Relaxed crystal structures

Pb2FeTaO6 (R3), relaxed in r2SCAN+U:
{"group": "R3", "cell": {"a": 5.67, "c": 13.996}, "sites": [["Pb", "3a", 0, 0, 0.274], ["Pb", "3a", 0, 0, 0.7713], ["Fe", "3a", 0, 0, 0.0091], ["Ta", "3a", 0, 0, 0.5067], ["O", "9b", 0.4817, 0.0038, 0.2447], ["O", "9b", 0.5296, 0.0129, 0.7459]]}

Pb2FeTaO6 (I4mm), relaxed in r2SCAN+U:
{"group": "I4mm", "cell": {"a": 5.57, "c": 8.582}, "sites": [["Pb", "4b", 0, 0.5, 0], ["Fe", "2a", 0, 0, 0.2366], ["Ta", "2a", 0, 0, 0.7172], ["O", "2a", 0, 0, 0.4553], ["O", "2a", 0, 0, 0.9323], ["O", "8c", 0.2499, 0.2499, 0.1851]]}

CaPbFeNbO6 (R3), relaxed in r2SCAN+U:
{"group": "R3", "cell": {"a": 5.59, "c": 27.463}, "sites": [["Ca", "3a", 0, 0, 0.139], ["Pb", "3a", 0, 0, 0.3855], ["Pb", "3a", 0, 0, 0.639], ["Ca", "3a", 0, 0, 0.8899], ["Fe", "3a", 0, 0, 0.008], ["Fe", "3a", 0, 0, 0.5089], ["Nb", "3a", 0, 0, 0.2553], ["Nb", "3a", 0, 0, 0.7601], ["O", "9b", 0.5755, 1.0014, 0.1296], ["O", "9b", 0.4481, 0.9927, 0.3799], ["O", "9b", 0.5431, 0.9964, 0.6268], ["O", "9b", 0.4148, 0.9857, 0.8767]]}

La2FeInO6 (C2/m), relaxed in r2SCAN+U:
{"group": "C2/m", "cell": {"a": 9.858, "b": 5.676, "c": 5.723, "beta": 124.69}, "sites": [["La", "4i", 0.2514, 0, 0.7668], ["Fe", "2a", 0, 0, 0], ["In", "2d", 0, 0.5, 0.5], ["O", "4i", 0.2416, 0, 0.346], ["O", "8j", 0.0596, 0.244, 0.8188]]}

CaCdFeTaO6 (R3), relaxed in r2SCAN+U:
{"group": "R3", "cell": {"a": 5.47, "c": 27.264}, "sites": [["Ca", "3a", 0, 0, 0.1386], ["Cd", "3a", 0, 0, 0.3875], ["Cd", "3a", 0, 0, 0.6397], ["Ca", "3a", 0, 0, 0.8868], ["Fe", "3a", 0, 0, 0.0061], ["Fe", "3a", 0, 0, 0.5074], ["Ta", "3a", 0, 0, 0.2558], ["Ta", "3a", 0, 0, 0.7565], ["O", "9b", 0.5802, 1.0025, 0.1283], ["O", "9b", 0.3995, 0.9936, 0.3781], ["O", "9b", 0.5942, 0.9938, 0.626], ["O", "9b", 0.4107, 0.9848, 0.8769]]}

Cd2FeNbO6 (R3), relaxed in r2SCAN+U:
{"group": "R3", "cell": {"a": 5.426, "c": 13.829}, "sites": [["Cd", "3a", 0, 0, 0.28], ["Cd", "3a", 0, 0, 0.7719], ["Fe", "3a", 0, 0, 0.0107], ["Nb", "3a", 0, 0, 0.5098], ["O", "9b", 0.4043, 0.0022, 0.2481], ["O", "9b", 0.6038, 0.0113, 0.7486]]}

BaPbFeNbO6 (Pmn21), relaxed in r2SCAN:
{"group": "Pmn2_1", "cell": {"a": 5.725, "b": 8.024, "c": 5.771}, "sites": [["Pb", "2a", 0, -0.0046, 0.566], ["Ba", "2a", 0, 0.5, 0.5161], ["Fe", "2a", 0, 0.2472, 0.031], ["Nb", "2a", 0, 0.7519, 0.0231], ["O", "2a", 0, 0.9998, 0.9862], ["O", "2a", 0, 0.5044, 0.0054], ["O", "4b", 0.2572, 0.2481, 0.2513], ["O", "4b", 0.2508, 0.2477, 0.7458]]}

BaPbFeNbO6 (Aem2), relaxed in r2SCAN+U:
{"group": "Aem2", "cell": {"a": 8.046, "b": 8.054, "c": 8.18}, "sites": [["Pb", "4a", 0, 0, 0.059], ["Ba", "4b", 0.5, 0, 0.0231], ["Fe", "4c", 0.2471, 0.25, 0.2823], ["Nb", "4c", 0.7515, 0.25, 0.2763], ["O", "4c", 0.9994, 0.25, 0.2516], ["O", "4c", 0.5045, 0.25, 0.2671], ["O", "4c", 0.2515, 0.25, 0.5186], ["O", "4c", 0.2494, 0.25, 1.0095], ["O", "8d", 0.2459, 0.9975, 0.26]]}

BaPb3Fe2Nb2O12 (P42nm), relaxed in r2SCAN+U:
{"group": "P4_2nm", "cell": {"a": 7.925, "c": 8.573}, "sites": [["Ba", "2a", 0, 0, 0.0191], ["Pb", "2a", 0, 0, 0.5626], ["Pb", "4b", 0, 0.5, 0.0621], ["Fe", "4c", 0.248, 0.248, 0.2925], ["Nb", "4c", 0.2551, 0.2551, 0.7748], ["O", "4c", 0.2505, 0.2505, 0.5112], ["O", "4c", 0.2499, 0.2499, 0.9894], ["O", "8d", 0.9999, 0.2554, 0.2448], ["O", "8d", 0.5002, 0.2547, 0.2461]]}

BaPb3Fe2Nb2O12 (P42nm), relaxed in r2SCAN:
{"group": "P4_2nm", "cell": {"a": 7.891, "c": 8.705}, "sites": [["Ba", "2a", 0, 0, 0.0201], ["Pb", "2a", 0, 0, 0.5652], ["Pb", "4b", 0, 0.5, 0.0646], ["Fe", "4c", 0.2476, 0.2476, 0.2959], ["Nb", "4c", 0.2553, 0.2553, 0.776], ["O", "4c", 0.2503, 0.2503, 0.5089], ["O", "4c", 0.2505, 0.2505, 0.9859], ["O", "8d", 1.0005, 0.2552, 0.2426], ["O", "8d", 0.5, 0.2544, 0.2449]]}

BaPb3Fe2Nb2O12 (Pmn21), relaxed in r2SCAN+U:
{"group": "Pmn2_1", "cell": {"a": 7.956, "b": 8.081, "c": 8.216}, "sites": [["Ba", "2a", 0, 0.2362, 0.0132], ["Pb", "2a", 0, 0.2186, 0.5446], ["Pb", "2a", 0, 0.7792, 0.0497], ["Pb", "2a", 0, 0.7924, 0.5356], ["Fe", "4b", 0.2469, 0.004, 0.269], ["Nb", "4b", 0.2494, 0.496, 0.275], ["O", "4b", 0.2519, 0.2576, 0.2492], ["O", "4b", 0.2472, 0.2572, 0.7441], ["O", "4b", 0.2392, -0.0012, 0.5067], ["O", "4b", 0.2498, 0.5048, 0.5001], ["O", "2a", 0, 0.9901, 0.246], ["O", "2a", 0, 1.0028, 0.7513], ["O", "2a", 0, 0.5025, 0.2405], ["O", "2a", 0, 0.4932, 0.752]]}

BaPb3Fe2Nb2O12 (Aem2), relaxed in r2SCAN+U:
{"group": "Aem2", "cell": {"a": 8.067, "b": 11.415, "c": 11.492}, "sites": [["Ba", "4c", 0.2368, 0.25, 0.0095], ["Pb", "4c", 0.7822, 0.25, 0.0363], ["Pb", "8d", 0.2148, -0.0013, 0.2799], ["Fe", "4a", 0, 0, 0.0142], ["Fe", "4c", 0.005, 0.25, 0.2587], ["Nb", "4b", 0.5, 0, 0.0198], ["Nb", "4c", 0.4943, 0.25, 0.2691], ["O", "8d", 0.2579, 1.0016, 0.9939], ["O", "4c", 0.2564, 0.25, 0.2491], ["O", "4c", 0.7418, 0.25, 0.2486], ["O", "8d", 0.9911, 0.1272, 0.127], ["O", "8d", -0.0023, 0.1199, 0.3738], ["O", "8d", 0.4993, 0.1269, 0.1242], ["O", "8d", 0.5038, 0.1255, 0.3766]]}
